Relaxed structures: amorphous Sn36In28Zn18Zr18 oxide

A learned potential made each cell by melting and quenching, and DFT then relaxed it at 0 K.

A cell of the glass, with its volume free (In10O62Sn13Zn7Zr7), relaxed in r2SCAN+rVV10:
99
Lattice="10.9683 0 0 0 10.9683 0 0 0 10.9683" pbc="T T T"
Zn 6.56 4.907 0.113
In 0.429 8.801 0.181
O 5.233 0.78 0.374
O 2.056 1.355 0.535
Zr 6.37 10.015 0.519
O 1.708 4.233 0.74
O 8.272 10.676 0.742
O 7.401 2.784 0.784
O 8.123 5.771 0.964
O 2.986 6.953 0.976
Zn 0.163 1.1 1.082
O 5.722 8.019 1.346
In 9.154 3.909 1.62
Sn 1.365 6.067 1.661
O 3.185 9.909 1.826
O 0.135 10.252 1.871
Zr 5.807 3.079 2.116
O 5.711 5.028 2.111
O 0.541 7.826 2.15
Zn 9.119 9.864 2.292
O 10.628 2.418 2.35
O 10.523 5.38 2.49
O 6.23 10.279 2.522
O 3.525 2.537 2.604
In 6.944 6.673 2.703
In 1.555 3.319 2.831
O 8.652 8.072 2.79
Sn 4.661 8.934 2.973
Sn 1.487 9.39 3.149
O 7.678 3.316 3.175
O 2.113 5.312 3.358
O 8.591 0.25 3.527
O 2.957 8.128 3.726
O 5.609 1.872 3.814
Zr 9.889 6.906 3.842
O 2.004 0.134 4.026
Sn 3.745 1.192 4.109
Zn 9.874 1.553 4.053
O 8.231 5.74 4.151
O 5.755 7.78 4.203
Zr 6.823 0.305 4.328
O 4.681 10.349 4.486
O 1.447 2.604 4.749
O 0.478 8.419 4.687
In 2.048 6.624 5.002
O 9.869 3.157 5.133
Sn 8.045 3.851 5.067
O 10.565 0.095 5.305
O 10.841 5.833 5.498
O 7.486 1.918 5.653
Sn 1.353 0.912 5.852
O 9.132 7.886 5.856
O 3.35 1.322 6.069
O 6.792 10.174 6.063
In 0.519 3.854 6.239
Zr 5.372 8.624 6.169
O 2.279 4.934 6.289
Sn 10.436 9.349 6.399
O 3.411 7.322 6.465
O 8.158 4.917 6.778
Sn 9.753 6.436 7.169
O 1.278 10.289 7.211
O 6.233 7.347 7.268
In 7.585 0.695 7.352
O 0.717 2.046 7.425
O 4.164 9.675 7.432
O 5.154 4.679 7.468
Zn 4.301 0.618 7.618
O 0.298 7.843 7.607
Sn 3.46 5.542 7.706
O 9.289 10.344 7.773
In 2.406 8.625 7.956
O 5.814 1.63 8.131
O 10.613 4.724 8.109
Sn 6.763 5.643 8.164
O 8.552 6.517 8.784
In 1.153 0.675 8.908
Zn 9.081 3.503 8.993
O 8.477 1.642 9.088
O 2.414 4.241 9.085
O 3.073 6.956 9.094
O 3.201 1.09 9.255
O 7.218 4.001 9.332
O 6.966 10.593 9.532
Sn 8.967 10.562 9.778
Sn 0.655 4.776 9.893
O 5.789 6.259 9.914
Zr 6.496 2.028 9.951
O 1.927 9.623 9.96
O 10.718 0.346 10.314
O 9.517 8.689 10.392
O 4.624 9.358 10.36
In 3.12 2.955 10.633
O 10.137 3.705 10.629
Zn 9.041 6.831 10.642
Zr 4.363 7.394 10.68
O 0.306 6.532 10.774
O 5.066 3.35 10.962
Sn 3.35 10.829 10.967

A cell of the glass, with its volume free (In10O61Sn13Zn6Zr7), relaxed in r2SCAN+rVV10:
97
Lattice="10.7226 0 0 0 10.7226 0 0 0 10.7226" pbc="T T T"
O 8.724 9.132 0.08
Zn 7.895 1.969 0.332
In 4.62 9.272 0.511
Zn 10.323 9.948 0.546
O 0.962 0.58 0.556
O 3.723 0.445 0.888
Sn 4.795 2.24 0.936
O 3.109 3.328 1.043
O 6.407 0.875 1.083
Sn 0.248 2.376 1.297
O 6.009 3.89 1.295
O 6.455 6.592 1.39
O 2.153 6.267 1.51
In 8.244 7.669 1.503
O 2.652 8.731 1.52
O 9.092 1.932 1.87
Sn 2.202 10.665 2.14
O 0.307 4.168 2.219
O 5.394 9.073 2.361
O 0.341 9.534 2.359
Zr 2.363 4.384 2.524
O 10.046 7.048 2.476
O 8.242 4.758 2.625
O 1.496 1.769 2.792
O 8.086 9.414 2.799
Sn 6.105 5.246 2.861
Zr 1.359 7.623 2.874
Sn 6.249 0.051 2.966
O 4.868 1.677 3.064
O 4.117 5.145 3.329
Sn 8.172 2.899 3.493
Sn 9.955 5.37 3.641
Sn 9.72 9.78 3.856
O 1.236 5.83 3.977
O 7.584 1.117 4.093
Zn 5.08 8.226 4.152
O 2.242 10.383 4.19
O 6.498 3.8 4.31
O 3.079 7.752 4.271
O 6.172 6.597 4.375
O 2.511 3.478 4.465
O 9.761 3.499 4.543
O 0.229 8.343 4.742
O 10.44 0.626 4.81
O 5.673 10.009 4.785
Sn 1.536 1.654 4.866
In 4.647 2.755 4.886
O 8.88 6.19 5.184
In 3.281 5.719 5.285
O 8.671 9.642 5.604
Sn 2.039 8.809 5.697
O 3.292 1.415 5.83
In 6.997 0.222 6.054
O 4.681 4.379 6.246
Zr 6.485 5.575 6.229
Zr 8.903 7.754 6.448
Zn 9.466 3.333 6.456
O 0.536 2.046 6.574
O 2.018 6.83 6.578
O 4.723 6.807 6.607
O 5.678 1.8 6.81
O 7.667 4.04 6.83
O 8.406 1.548 6.95
O 3.607 9.306 6.903
Zr 9.999 0.257 7.001
O 0.988 9.766 7.066
O 7.135 7.306 7.206
Sn 4.184 0.512 7.337
O 10.211 7.042 7.718
O 2.321 4.156 7.829
Sn 0.94 5.676 7.761
O 5.835 10.014 7.768
O 10.335 4.214 7.946
O 8.994 9.354 8.048
Zr 4.834 8.024 8.118
Zr 6.971 2.809 8.324
In 1.136 2.543 8.538
O 6.132 5.013 8.546
In 4.152 4.448 8.633
O 2.85 1.087 8.686
O 10.68 0.763 8.838
In 1.617 10.178 9.121
In 7.415 9.857 9.317
O 7.522 1.147 9.362
O 3.83 6.433 9.4
Zn 9.717 7.801 9.456
O 5.124 2.746 9.589
O 3.31 8.886 9.551
O 0.961 5.936 9.718
Zn 9.83 4.739 9.943
O 5.997 8.43 9.895
O 8.081 3.624 9.953
O 0.7 8.589 10.171
O 0.314 3.254 10.311
In 6.895 5.308 10.481
O 8.772 6.346 10.454
Sn 2.261 7.236 10.456

A cell of the glass, with its volume free (In10O62Sn14Zn7Zr6), relaxed in r2SCAN+rVV10:
99
Lattice="10.8209 0 0 0 10.8209 0 0 0 10.8209" pbc="T T T"
O 6.152 7.823 0.014
Sn 10.258 9.212 0.122
O 6.393 3.552 0.335
Sn 4.652 4.655 0.369
O 9.085 0.062 0.454
Zn 2.873 2.213 0.452
O 9.364 2.698 0.654
O 8.567 5.218 0.675
O 3.703 8.706 0.693
O 0.985 8.068 0.837
O 0.898 10.592 0.756
O 0.758 5.3 0.968
Sn 10.779 1.455 1.275
O 6.356 10.055 1.395
O 9.085 8.523 1.644
Sn 7.844 3.39 1.72
O 3.611 3.617 1.673
O 4.796 6.159 1.779
Sn 5.371 8.264 1.816
O 3.421 0.881 1.962
In 2.351 9.735 2.027
In 8.485 6.626 2.138
O 7.135 1.674 2.511
O 1.14 2.581 2.466
In 8.269 10.503 2.485
In 5.368 0.466 2.871
In 0.633 4.602 2.872
O 9.969 0.789 2.985
O 7.061 4.743 3.007
O 6.648 7.434 3.125
O 9.449 4.016 3.207
O 4.201 9.325 3.158
In 3.078 2.571 3.426
Sn 5.383 5.662 3.684
O 1.136 9.488 3.773
O 0.922 6.397 3.967
O 6.845 10.095 4.003
O 9.009 6.749 4.235
O 3.815 6.716 4.333
O 4.713 3.911 4.407
O 9.388 9.438 4.43
O 1.957 4.086 4.514
Sn 0.021 0.185 4.676
O 4.456 1.375 4.652
Sn 8.29 4.639 4.724
Zr 0.008 7.971 4.825
Zr 7.528 8.477 4.927
Zn 4.04 8.594 4.933
O 1.75 1.289 5.081
O 6.709 5.799 5.313
Sn 2.366 5.9 5.468
O 7.556 2.867 5.622
O 10.088 1.745 5.707
Sn 5.601 2.742 5.817
O 5.754 8.238 5.78
Zr 0.839 3.115 6.108
O 1.719 7.739 6.071
O 9.583 4.28 6.2
Sn 3.247 0.871 6.443
O 3.519 9.697 6.437
O 0.227 9.806 6.382
O 9.752 7.578 6.744
O 7.788 9.647 6.73
O 0.996 5.154 6.778
O 2.853 2.838 6.859
O 3.67 5.856 6.996
O 5.187 1.079 7.075
In 5.716 6.301 7.098
Zn 5.887 9.832 7.217
O 5.581 4.001 7.37
Zr 8.959 2.312 7.456
Zr 9.917 5.744 7.63
Zr 1.855 9.067 7.62
Sn 9.461 9.489 7.762
O 0.22 2.812 7.934
O 7.764 6.065 8.043
O 2.199 0.244 8.106
O 5.71 8.055 8.247
O 9.666 0.601 8.323
In 3.61 4.224 8.302
O 7.268 2.13 8.578
O 9.112 4.038 8.803
Zn 0.737 1.208 8.925
Zn 5.441 1.548 9.05
O 0.264 9.108 9.016
O 2.774 7.961 9.109
In 7.042 4.185 9.177
O 0.12 6.095 9.329
Zn 7.337 7.34 9.404
O 5.595 10.422 9.392
O 5.414 5.46 9.495
O 8.567 8.871 9.555
Sn 4.608 8.649 9.746
O 4.115 2.765 9.791
O 2.919 5.202 10.115
Zn 7.313 10.257 10.449
O 1.013 2.316 10.524
In 10.387 4.227 10.472
Sn 1.663 6.656 10.5

A cell of the glass, with its volume free (In10O62Sn13Zn7Zr7), relaxed in r2SCAN+rVV10:
99
Lattice="10.7626 0 0 0 10.7626 0 0 0 10.7626" pbc="T T T"
O 2.025 8.815 0.202
Zr 0.004 2.174 0.347
O 8.79 3.283 0.496
O 10.016 9.239 0.595
O 1.046 6.3 0.654
O 5.831 1.965 0.788
Sn 3.789 2.176 0.953
O 7.288 9.889 0.978
O 1.841 2.548 1.072
Zr 9.778 5.336 1.122
Sn 5.393 10.154 1.191
Zn 2.077 4.617 1.263
Sn 6.881 3.674 1.358
O 5.294 5.144 1.496
Sn 0.686 8.187 1.556
O 3.655 0.239 1.769
Zr 8.893 10.544 1.84
O 7.885 5.45 1.869
Sn 6.372 6.863 1.961
O 10.675 1.031 2.148
O 10.667 3.807 2.077
O 4.944 8.359 2.123
O 10.05 6.938 2.41
O 2.734 5.549 2.847
O 8.37 1.565 2.894
O 3.813 2.594 2.962
O 5.926 0.268 3.107
O 7.502 8.168 3.064
O 1.705 8.798 3.15
O 6.454 3.477 3.336
O 9.842 9.422 3.339
In 3.441 7.577 3.538
Zr 10.228 2.465 3.55
In 4.493 4.48 3.595
Sn 4.022 0.711 3.797
O 5.334 6.457 4.006
Sn 9.094 7.521 4.178
In 6.227 9.319 4.305
Sn 7.026 1.824 4.363
Zn 1.385 5.476 4.365
O 2.208 0.748 4.574
O 0.76 3.631 4.604
O 4.158 9.505 4.629
Zr 0.644 10.009 4.588
O 7.959 6.04 4.897
O 10.699 6.634 5.008
O 10.532 1.024 5.155
O 8.724 2.872 5.24
O 2.546 6.799 5.246
O 7.55 0.063 5.252
O 5.219 1.682 5.269
O 3.602 4.125 5.519
In 2.197 2.552 5.678
O 7.004 8.254 5.874
O 9.553 8.848 5.885
Sn 6.18 6.44 5.989
O 1.323 9.048 6.128
O 6.467 4.477 6.225
Zn 8.474 4.695 6.224
Zn 3.228 8.78 6.298
Sn 9.883 2.026 6.794
Zn 3.153 5.779 6.809
O 4.488 7.335 6.771
Sn 0.101 7.475 6.848
In 5.062 3.209 6.907
Sn 7.935 9.742 6.919
O 3.436 1.857 7.334
O 0.896 2.764 7.31
O 9.338 6.148 7.432
O 6.048 9.922 7.638
O 9.21 0.406 7.755
O 1.367 6.12 7.827
O 8.96 3.355 7.981
O 3.343 9.655 8.095
O 6.179 1.894 8.234
O 3.95 4.512 8.238
O 6.305 6.451 8.183
Zr 4.682 0.486 8.372
Zn 10.385 4.821 8.553
O 0.3 8.511 8.649
In 5.087 8.262 8.681
O 8.38 8.925 8.751
In 2.414 3.082 8.939
In 8.038 6.895 9.167
In 7.749 2.409 9.485
Sn 9.961 10.054 9.454
In 1.764 7.221 9.6
O 3.798 6.944 9.684
O 0.71 0.628 9.783
O 3.421 1.373 9.871
O 0.605 3.743 9.861
Zn 2.387 10.345 9.869
Zr 5.014 5.351 9.966
O 9.542 5.919 10.047
O 6.627 4.125 10.077
O 4.933 9.968 10.063
O 9.016 0.844 10.535
O 3.556 4.031 10.727
O 6.421 7.026 10.683

A cell of the glass, with its volume free (In12O62Sn13Zn6Zr6), relaxed in r2SCAN+rVV10:
99
Lattice="10.7965 0 0 0 10.7965 0 0 0 10.7965" pbc="T T T"
O 7.965 8.474 0.018
Sn 7.172 10.379 0.008
O 8.578 5.621 0.11
O 3.766 5.7 0.332
Sn 6.978 6.731 0.322
O 9.078 0.083 0.354
O 6.417 1.51 0.534
Sn 1.901 6.507 0.624
O 1.083 4.595 0.67
In 2.02 10.434 0.745
O 2.837 8.363 0.801
O 0.892 1.927 0.875
O 6.264 4.623 0.92
In 10.025 8.704 0.869
O 8.94 2.851 1.201
O 3.734 2.945 1.475
O 6.053 9.972 1.606
Zr 9.951 1.186 1.912
Sn 4.5 4.778 1.912
O 5.793 7.009 1.901
O 0.584 7.315 2.001
In 4.464 8.709 2.123
O 0.33 10.264 2.084
Zn 6.307 1.035 2.432
In 1.718 3.395 2.356
O 3.283 10.532 2.489
O 8.848 8.237 2.63
O 2.666 5.384 2.675
Zn 9.124 3.902 2.94
O 8.276 0.409 3.217
O 10.659 2.564 3.377
O 8.695 5.7 3.377
Zn 1.623 9.507 3.524
Sn 10.197 7.056 3.576
O 5.17 5.043 3.738
In 6.806 6.527 3.77
Zn 7.848 9.371 3.812
O 7.794 2.947 3.938
O 3.345 8.113 3.858
O 5.502 1.662 3.993
O 6.04 8.516 4.136
O 2.458 2.778 4.212
In 3.595 0.968 4.263
O 0.534 5.713 4.523
In 2.614 6.184 4.611
O 0.429 8.437 4.606
O 1.657 0.236 4.746
In 6.098 3.599 4.933
Sn 8.169 1.335 5.064
Sn 0.846 1.986 5.257
Sn 4.546 8.63 5.481
O 9.977 0.763 5.645
O 6.737 5.572 5.624
O 8.506 8.802 5.575
O 4.044 10.458 5.998
O 10.598 3.343 6.229
In 10.488 9.492 6.202
O 7.009 0.233 6.324
O 2.324 4.825 6.264
O 3.273 7.356 6.35
O 7.722 2.7 6.562
O 5.1 2.824 6.555
In 0.324 5.441 6.592
O 2.306 1.887 6.887
O 9.068 5.302 7.082
O 5.753 7.988 7.065
Sn 3.427 3.574 7.286
Zr 7.61 9.213 7.387
Zr 6.996 5.849 7.547
O 0.131 7.404 7.496
O 1.238 10.01 7.536
Sn 2.993 0.137 7.804
Zr 9.293 3.271 7.824
O 4.72 5.257 7.752
Zr 6.432 1.596 7.893
O 9.34 9.91 8.013
Sn 4.145 7.221 8.236
O 8.044 7.405 8.258
O 4.581 1.108 8.419
O 3.375 9.07 8.657
O 7.734 4.443 8.849
O 0.026 4.541 8.805
Sn 1.312 8.377 8.822
O 10.696 2.021 8.888
O 6.687 10.409 8.895
O 8.081 1.98 9.095
In 9.623 6.271 9.127
O 2.438 6.693 9.188
Zn 10.145 0.261 9.294
O 2.923 3.492 9.261
O 5.672 3.14 9.488
O 5.791 6.662 9.495
Zn 4.698 4.811 9.714
O 2.657 0.748 9.946
Sn 1.048 3.199 9.999
O 0.541 9.729 10.174
O 0.221 7.259 10.3
In 4.289 1.919 10.475
Zr 7.501 3.392 10.623

A cell of the glass, with its volume free (In10O64Sn14Zn7Zr7), relaxed in r2SCAN+rVV10:
102
Lattice="10.8111 0 0 0 10.8111 0 0 0 10.8111" pbc="T T T"
O 3.008 9.684 0.005
O 0.126 10.523 0.12
In 1.128 8.623 0.202
Sn 3.16 5.557 0.421
O 7.211 6.92 0.38
O 0.019 2.522 0.467
O 10.043 5.575 0.462
O 8.239 9.329 0.92
Sn 9.062 7.37 1.017
O 3.645 3.623 1.093
O 6.463 4.551 1.193
O 5.418 9.144 1.191
Sn 9.206 1.684 1.5
In 2.041 2.257 1.493
In 5.511 2.634 1.67
O 1.619 5.762 1.692
Zn 6.822 10.485 1.659
O 10.642 8.21 1.88
Sn 3.614 9.96 1.948
O 7.329 1.44 2.051
O 4.087 6.535 2.09
Sn 10.615 4.86 2.244
O 1.93 0.31 2.289
O 9.051 3.558 2.268
O 2.165 8.542 2.281
O 4.652 0.804 2.52
O 8.92 6.184 2.71
In 5.728 7.774 2.8
O 10.039 0.534 2.995
O 1.004 3.337 2.974
Sn 7.461 4.794 3.015
Zr 0.542 9.707 3.112
Sn 2.449 6.695 3.28
O 6.059 3.467 3.542
O 6.942 9.543 3.463
O 4.286 9.055 3.737
O 0.494 5.665 3.946
O 6.555 6.409 4.079
O 9.824 8.652 4.325
In 5.386 0.125 4.408
O 3.084 5.157 4.549
Zn 0.223 1.247 4.668
Sn 8.329 9.908 4.839
O 2.111 1.94 4.941
O 8.213 4.114 4.878
O 1.848 7.669 4.931
Zr 1.428 3.847 5.005
O 1.244 10.199 4.979
O 7.292 0.861 5.139
O 4.892 2.053 5.348
Sn 6.664 2.915 5.403
Zr 10.604 7.039 5.385
O 10.468 2.907 5.59
Zn 3.452 8.704 5.641
O 9.79 0.06 5.87
O 8.831 6.248 6.039
O 7.273 8.703 6.122
O 4.251 10.413 6.105
O 5.877 4.729 6.233
Sn 6.813 6.658 6.163
Sn 3.989 5.279 6.311
O 0.552 5.218 6.382
O 4.796 7.217 6.396
Sn 3.356 1.417 6.453
Zr 9.439 4.283 6.666
O 2.965 3.545 6.872
Zr 0.814 9.834 6.935
O 10.602 8.073 7.125
O 7.765 2.971 7.187
In 8.998 1.243 7.333
O 1.792 0.769 7.632
O 2.475 8.871 7.62
Zn 6.498 9.625 7.643
O 2.921 6.042 7.784
O 7.149 0.572 8.078
O 4.483 1.583 8.191
O 7.148 6.337 8.216
O 10.292 2.691 8.33
O 9.945 5.468 8.45
Zn 1.108 5.701 8.433
Zn 9.047 7.298 8.414
O 10.238 10.618 8.389
Sn 3.633 7.66 8.727
O 5.047 9.106 8.939
O 7.812 8.904 8.983
In 3.374 3.249 9.059
Zr 6.682 2.125 9.25
O 5.357 3.814 9.292
In 0.653 1.246 9.481
In 4.035 0.148 9.615
O 7.862 3.711 9.851
O 1.931 4.485 9.868
In 9.922 4.001 9.953
Zr 6.565 5.321 9.998
O 4.67 6.354 10.035
Sn 9.156 9.973 10.033
O 2.169 7.129 10.057
O 10.025 8.035 10.075
O 2.549 1.651 10.264
O 8.545 1.112 10.385
Zn 6.397 8.51 10.368
O 5.562 1.256 10.675
